Relaxed structures from a DFT study of these cases:
- the reaction Sr* + pyridine(g) → Sr(py)* (py = pyridine) at a top Sr atom (originally bonded to 7 F) on SrF2(111)
- the reaction Sr(py)* + 2 F* → Sr vacancy + SrF2(py)(g) (py = pyridine) at a top Sr atom (originally bonded to 7 F) on SrF2(111)
- the reaction Sr* + 2 F* → Sr vacancy + SrF2(g) at a top Sr atom (originally bonded to 7 F) on SrF2(111)
- the reaction Sr* + 2 F* + pyridine(g) → Sr vacancy + SrF2(py)(g) (py = pyridine) at a top Sr atom (originally bonded to 7 F) on SrF2(111)
- the etch reaction SrF2(s) + pyridine(g) → SrF2(py)(g) (py = pyridine) of bulk SrF2 (Fm-3m)
- a top Sr atom (originally bonded to 7 F) carrying 1 py (py = pyridine) on SrF2(111)

They can include metastable forms and reference structures, such as a clean host or a free molecule. Learned potentials proposed many of the starting structures, and made any amorphous part.

A slab (C5F54H5NSr27), relaxed in r2SCAN+rVV10 with the first 18 atoms held:
92
Lattice="12.2258 0 0 6.1129 10.5879 0 0 0 27.5" pbc="T T F"
F 2.039 3.528 6.001
F 6.114 3.528 6.001
F 10.19 3.528 6
F 4.077 7.057 6.001
F 8.152 7.057 6.001
F 12.227 7.057 6.001
F 6.114 10.587 6.001
F 10.19 10.587 6
F 14.265 10.586 6.001
Sr 4.076 2.352 6.808
Sr 8.152 2.352 6.808
Sr 12.227 2.352 6.808
Sr 6.114 5.881 6.809
Sr 10.189 5.881 6.808
Sr 14.265 5.881 6.808
Sr 8.152 9.41 6.808
Sr 12.227 9.41 6.808
Sr 16.302 9.41 6.809
F 6.113 1.175 7.648
F 10.189 8.235 7.648
F 14.266 8.233 7.647
F 2.04 1.175 7.65
F 10.189 1.176 7.656
F 4.077 4.705 7.652
F 8.152 4.704 7.657
F 12.226 4.704 7.656
F 6.114 8.233 7.652
F 4.076 2.355 9.283
F 8.149 2.352 9.285
F 12.228 2.351 9.285
F 6.116 5.88 9.288
F 10.188 5.882 9.285
F 14.264 5.879 9.285
F 8.149 9.41 9.283
F 12.229 9.409 9.281
F 16.304 9.412 9.286
Sr 2.039 1.177 10.126
Sr 6.113 1.177 10.122
Sr 10.191 1.186 10.139
Sr 4.077 4.706 10.129
Sr 8.159 4.7 10.142
Sr 12.218 4.699 10.139
Sr 6.114 8.233 10.128
Sr 10.187 8.235 10.122
Sr 14.268 8.231 10.116
F 0.001 -0.001 10.975
F 4.076 -0.001 10.962
F 2.039 3.529 10.975
F 6.115 3.529 10.979
F 10.188 3.529 10.984
F 4.078 7.056 10.974
F 8.152 7.057 10.978
F 12.228 7.059 10.962
F 14.264 10.585 10.962
F 2.05 1.17 12.598
F 6.101 1.167 12.594
F 10.185 1.174 12.624
F 4.076 4.707 12.611
F 8.155 4.704 12.633
F 12.225 4.709 12.624
F 6.11 8.234 12.61
F 10.19 8.248 12.593
F 14.273 8.229 12.595
Sr 0.003 0 13.447
Sr 4.075 0 13.442
Sr 2.038 3.526 13.447
Sr 8.153 7.061 13.449
Sr 12.234 7.067 13.422
Sr 14.258 10.576 13.422
Sr 6.113 3.525 13.451
Sr 10.183 3.532 13.536
Sr 4.078 7.057 13.45
F 12.271 2.325 14.249
F 8.103 2.296 14.263
F 4.077 2.35 14.269
F 6.111 5.883 14.269
F 14.263 5.888 14.277
F 10.209 5.955 14.267
F 8.153 9.411 14.269
F 12.23 9.407 14.267
F 16.294 9.411 14.282
H 9.297 1.685 16.327
N 10.187 3.532 16.27
H 11.087 5.369 16.394
C 9.852 2.411 16.913
C 10.852 4.469 16.952
C 10.168 2.176 18.243
C 11.212 4.324 18.284
H 9.873 1.248 18.716
H 11.754 5.114 18.789
C 10.865 3.152 18.942
H 11.131 3.003 19.981

A molecule (C5F2H5NSr), relaxed in r2SCAN+rVV10:
14
C5F2H5NSr
Sr -1.819 -2.652 -0.589
F -3.342 -1.119 -0.75
F -1.668 -4.399 0.639
N -0.107 -0.649 -0.201
C -0.788 0.507 -0.273
C -0.187 1.738 -0.053
C 1.165 1.781 0.254
C 1.872 0.589 0.333
C 1.196 -0.598 0.1
H -1.847 0.409 -0.505
H -0.777 2.642 -0.12
H 1.661 2.727 0.431
H 2.927 0.573 0.574
H 1.715 -1.549 0.16
